Relaxed surfaces of PtLi2F6 (P312)

Miller indices refer to the conventional cell with roughly a = 5.0 Å, c = 4.4 Å. A slab's termination, or an adsorbate's site, needn't be the most stable one. Unless it was free, the lattice is the bulk crystal's, which may come from another functional.

A (10-10) slab (18 F, 6 Li and 3 Pt atoms), relaxed in r2SCAN with the first 9 atoms held:
27
Lattice="4.441 0 0 0 5.0443 0 0 0 25.8692" pbc="T T F"
F 1.057 0.8 11.508
Li 2.22 2.522 11.478
F 3.384 4.244 11.508
Pt 0 0 12.935
F 3.384 1.635 12.955
F 1.057 3.409 12.955
F 1.057 0.835 14.341
F 3.384 4.209 14.341
Li 0 2.522 14.391
F 3.373 1.632 7.188
F 1.068 3.412 7.188
Li 2.22 0 7.477
Pt 0 2.522 8.545
F 1.044 0.887 8.609
F 3.397 4.158 8.609
F 3.379 1.664 9.948
F 1.062 3.38 9.948
Li 0 0 10.042
Li 2.22 0 15.825
F 3.427 1.671 15.882
F 1.014 3.373 15.882
F 1.115 0.922 17.341
Pt 0 2.522 17.321
F 3.326 4.122 17.341
Li 0 0 18.604
F 3.493 1.607 18.744
F 0.948 3.438 18.744

A (0001) slab (36 F, 12 Li and 6 Pt atoms), relaxed in r2SCAN:
54
Lattice="5.0443 0 0 0 8.7369 0 0 0 27.543" pbc="T T F"
Li 5.035 5.844 7.816
F 3.42 3.06 8.244
F 0.907 4.311 8.216
F 3.255 5.799 8.204
F 0.887 7.37 8.23
F 0.701 1.422 8.265
F 3.463 8.572 8.255
Li 5.03 2.847 9.294
Pt 2.521 4.369 9.318
Pt 0.002 8.728 9.33
Li 2.531 7.345 9.425
F 1.651 0.039 10.401
F 4.216 1.39 10.391
F 1.707 2.967 10.378
F 4.159 4.38 10.358
F 1.656 5.796 10.356
F 4.255 7.252 10.374
Li 2.517 1.446 11.527
Li 0.007 5.841 11.586
F 0.799 1.431 12.718
F 3.354 2.964 12.711
F 0.882 4.355 12.712
F 3.319 5.795 12.71
F 0.842 7.336 12.717
F 3.414 8.709 12.716
Pt 0.003 0.002 13.774
Li 5.04 2.914 13.763
Pt 2.519 4.37 13.769
Li 2.527 7.283 13.78
F 4.247 1.427 14.833
F 1.681 2.967 14.826
F 4.152 4.34 14.827
F 1.724 5.8 14.825
F 4.213 7.332 14.832
F 1.64 8.724 14.831
Li 2.515 1.473 15.957
Li 0.005 5.814 16.016
F 0.871 4.408 17.142
F 3.407 0.012 17.185
F 0.866 1.428 17.187
F 3.312 2.884 17.169
F 3.35 5.759 17.152
F 0.815 7.335 17.165
Li 5.035 2.977 18.118
Pt 0.001 0 18.225
Pt 2.52 4.36 18.213
Li 2.536 7.216 18.249
F 4.312 1.431 19.339
F 1.635 3.001 19.313
F 4.104 4.204 19.288
F 1.822 5.791 19.278
F 4.146 7.428 19.299
F 1.615 8.68 19.326
Li 2.531 1.476 19.727

A (11-22) slab (42 F, 14 Li and 7 Pt atoms), relaxed in r2SCAN:
63
Lattice="6.7206 0 0 0 8.7369 0 0 0 26.9099" pbc="T T F"
F 6.021 7.504 7.019
F 5.923 1.587 7.219
F 1.226 0.196 8.193
Pt 6.031 0.059 8.398
Li 5.694 2.865 8.521
F 4.076 8.679 8.613
Li 2.695 1.207 8.707
F 3.738 2.959 8.712
F 3.661 5.773 8.797
F 5.794 4.377 9.692
F 6.036 7.28 9.665
F 5.986 1.484 9.814
Li 4.045 7.265 9.961
Pt 3.872 4.363 10.078
Li 0.552 5.911 10.254
F 1.949 4.325 10.391
F 2.024 7.322 10.432
F 2.019 1.421 10.507
F 4.038 2.946 11.432
F 4.053 5.771 11.401
F 4.026 8.68 11.462
Li 5.449 1.445 11.716
Li 2.111 2.881 11.841
Pt 2.107 8.704 11.798
F 0.117 2.96 12.11
F 0.071 5.79 12.137
F 0.179 8.687 12.082
F 2.194 1.384 13.135
F 2.163 7.282 13.126
F 2.116 4.338 13.167
Pt 0.19 4.358 13.455
Li 3.55 5.81 13.455
Li 0.19 7.282 13.455
F 4.985 4.338 13.743
F 4.907 1.384 13.775
F 4.938 7.282 13.784
F 0.264 2.96 14.8
F 0.31 5.79 14.773
F 0.201 8.687 14.828
Li 4.99 2.881 15.068
Pt 4.994 8.704 15.112
Li 1.652 1.445 15.193
F 3.075 8.68 15.448
F 3.063 2.946 15.477
F 3.048 5.771 15.509
F 5.082 1.421 16.403
F 5.152 4.325 16.519
F 5.077 7.322 16.477
Li 6.549 5.911 16.656
Pt 3.229 4.363 16.832
Li 3.056 7.265 16.949
F 1.115 1.484 17.096
F 1.307 4.377 17.217
F 1.065 7.28 17.245
F 3.44 5.773 18.113
Li 4.406 1.207 18.203
F 3.363 2.959 18.198
F 3.025 8.679 18.296
Li 1.407 2.865 18.389
Pt 1.07 0.059 18.511
F 5.875 0.196 18.717
F 1.178 1.587 19.691
F 1.08 7.504 19.891

A (10-12) slab (36 F, 12 Li and 6 Pt atoms), relaxed in r2SCAN with the first 20 atoms held:
54
Lattice="5.0443 0 0 0 9.8008 0 0 0 26.0017" pbc="T T F"
F 4.158 8.38 10.974
F 3.409 3.528 11.069
Li 0 0.422 11.342
F 1.687 7.144 11.602
F 0.835 2.292 11.697
Pt 0 4.025 12.002
F 4.244 5.775 12.298
F 3.323 0.923 12.393
Li 2.522 2.727 12.662
F 1.635 4.486 12.953
F 0.887 9.435 13.048
Li 2.522 6.329 13.322
F 4.209 3.25 13.582
F 3.357 8.199 13.677
Pt 2.522 0.13 13.982
F 1.722 1.881 14.277
F 0.8 6.83 14.372
Li 0 8.633 14.641
F 4.158 0.592 14.933
F 3.409 5.54 15.028
F 0.752 2.93 6.506
F 3.502 1.459 7.139
F 0.94 0.395 7.671
Li 0.025 8.662 7.934
Pt 0.022 2.108 8.043
F 4.182 3.779 8.421
F 3.279 8.665 8.393
Li 2.562 0.906 8.701
F 1.67 2.605 9.008
F 0.897 7.411 9.059
Li 2.628 4.184 9.418
F 4.265 1.168 9.635
F 3.361 6.193 9.673
Pt 2.522 7.914 10.022
F 1.708 9.656 10.304
F 0.814 4.837 10.431
Li 5.038 6.585 10.698
Li 4.972 2.463 15.387
F 1.669 9.142 15.55
F 0.793 4.315 15.715
Pt 5.023 6.054 15.98
F 4.278 7.838 16.287
F 3.296 2.828 16.502
Li 2.497 4.639 16.831
Li 2.578 8.266 16.943
F 0.75 1.514 16.954
F 1.59 6.558 16.979
F 4.13 5.388 17.546
F 3.217 0.129 17.745
Pt 2.376 1.926 17.989
F 1.664 3.675 18.292
Li 4.869 0.831 18.529
F 3.908 2.276 19.09
F 1.425 1.042 19.422

A (2-1-12) slab (42 F, 14 Li and 7 Pt atoms), relaxed in r2SCAN:
63
Lattice="6.7206 0 0 0 8.7369 0 0 0 27.9678" pbc="T T F"
F 1.454 4.467 7.074
F 6.389 3.009 8.593
F 6.485 0.137 8.773
F 6.396 5.746 8.796
Li 0.918 1.623 8.917
Pt 1.036 4.407 8.919
F 2.374 2.916 9.03
Li 4.404 2.994 9.212
F 2.346 5.782 9.282
F 4.518 1.391 10.33
F 4.583 7.352 10.321
F 4.512 4.4 10.465
Pt 5.893 0.026 10.608
Li 5.93 5.826 10.637
Li 2.513 7.033 10.727
F 0.504 1.438 10.847
F 0.534 4.361 10.858
F 0.485 7.36 10.897
F 2.71 2.905 12.039
F 2.657 5.738 12.129
F 2.615 8.72 12.107
Li 0.638 2.95 12.24
Li 3.989 1.407 12.342
Pt 3.994 4.339 12.338
F 5.324 8.725 12.483
F 5.29 2.907 12.562
F 5.299 5.764 12.569
F 0.758 1.373 13.73
F 0.782 7.283 13.709
F 0.711 4.343 13.763
Li 2.083 5.795 13.984
Li 5.443 7.282 13.984
Pt 2.083 8.708 13.984
F 3.409 1.373 14.238
F 3.455 4.343 14.205
F 3.385 7.283 14.259
F 5.597 2.907 15.406
F 5.588 5.764 15.399
F 5.563 8.725 15.484
Li 0.178 1.407 15.626
Pt 0.173 4.339 15.63
Li 3.528 2.95 15.728
F 1.509 5.738 15.839
F 1.457 2.905 15.929
F 1.552 8.72 15.86
F 3.662 1.438 17.121
F 3.632 4.361 17.11
F 3.681 7.36 17.071
Li 1.653 7.033 17.241
Li 4.957 5.826 17.331
Pt 4.994 0.026 17.36
F 6.375 4.4 17.503
F 6.369 1.391 17.638
F 6.304 7.352 17.647
F 1.82 5.782 18.686
Li 6.483 2.994 18.756
F 1.793 2.916 18.938
Pt 3.13 4.407 19.049
Li 3.248 1.623 19.051
F 4.401 0.137 19.195
F 4.491 5.746 19.171
F 4.498 3.009 19.375
F 2.712 4.467 20.894

A (20-21) slab (36 F, 12 Li and 6 Pt atoms), relaxed in r2SCAN with the first 22 atoms held:
54
Lattice="5.0443 0 0 2.5221 9.8981 0 0 0 27.4949" pbc="T T F"
F 4.158 6.982 11.301
F 3.357 4.473 11.612
F 4.244 1.707 11.963
Li 5.044 5.399 12.123
F 5.931 9.07 12.328
Li 2.522 2.764 12.45
F 1.687 6.37 12.545
Pt 5.044 0.129 12.776
F 5.845 3.795 12.99
F 1.635 1.069 13.261
F 3.357 8.458 13.572
F 4.244 5.692 13.923
Li 5.044 9.385 14.083
F 3.409 3.157 14.288
Li 2.522 6.749 14.41
F 4.209 0.457 14.505
Pt 5.044 4.114 14.736
F 5.845 7.78 14.95
F 1.635 5.054 15.221
F 0.835 2.545 15.532
F 4.244 9.677 15.883
Li 2.522 3.472 16.043
F 3.13 1.608 7.186
F 1.539 3.542 8.195
F 0.831 0.947 8.502
Li 4.99 4.422 8.841
Pt 2.405 1.964 8.884
F 3.399 5.668 9.112
F 4.057 2.908 9.376
F 3.279 0.372 9.641
F 6.73 7.597 10.013
Li 4.956 1.331 10.077
F 5.928 5.077 10.405
Li 5.176 8.638 10.519
F 1.626 2.317 10.68
Pt 2.529 6.044 10.788
F 3.304 9.666 11.061
Li 5.015 0.846 16.184
F 3.384 7.094 16.262
F 4.199 4.48 16.474
Pt 5.016 8.085 16.699
F 3.522 1.972 17.055
F 6.622 9.084 17.223
F 5.896 6.547 17.63
F 1.858 3.906 17.849
Li 2.483 7.587 17.862
Li 5.245 4.731 17.959
F 1.16 1.34 18.431
F 4.111 8.327 18.408
Pt 2.742 2.415 18.787
F 4.345 3.518 19.208
F 3.686 1.016 19.748
Li 5.282 1.96 19.961
F 1.843 2.836 20.459
